Relaxed structures from a DFT study of the gas-phase protolysis Rh(cod)Cp + CH3OH → Rh(CH3O)(cod) + CpH; cod: 1,5-cyclooctadiene

They can include metastable forms and fragments. Learned potentials proposed many of the starting structures.

The products' complex (14 C, 21 H, 1 O and 1 Rh atoms, singlet), relaxed in ωB97X-D3(BJ):
37
pbc="F F F"
Rh -0.226 -0.554 0.273
C -1.226 1.045 -0.662
H -1.824 0.635 -1.485
C 0.15 1.192 -0.899
H 0.499 0.873 -1.885
C 1.038 2.21 -0.194
H 0.447 3.095 0.085
H 1.802 2.574 -0.898
C 1.726 1.599 1.037
H 1.999 2.38 1.771
H 2.67 1.124 0.727
C 0.88 0.532 1.697
H 1.447 -0.23 2.244
C -0.489 0.647 1.998
H -0.884 -0.018 2.771
C -1.313 1.899 1.728
H -2.06 2.016 2.528
H -0.672 2.791 1.785
C -2.026 1.818 0.368
H -2.273 2.828 -0.011
H -2.988 1.297 0.5
C 1.472 -1.412 -2.563
H 2.094 -2.187 -3.05
C 0.322 -1.011 -3.449
H 0.44 -0.504 -4.41
C -0.841 -1.372 -2.874
H -1.84 -1.224 -3.292
C -0.567 -2.005 -1.568
H -1.294 -2.56 -0.97
C 0.792 -2.012 -1.362
H 1.299 -2.566 -0.572
C -0.144 -2.456 2.617
H -1.125 -2.195 3.072
H 0.629 -1.877 3.167
H 0.042 -3.523 2.851
O -0.113 -2.269 1.24
H 2.154 -0.581 -2.315
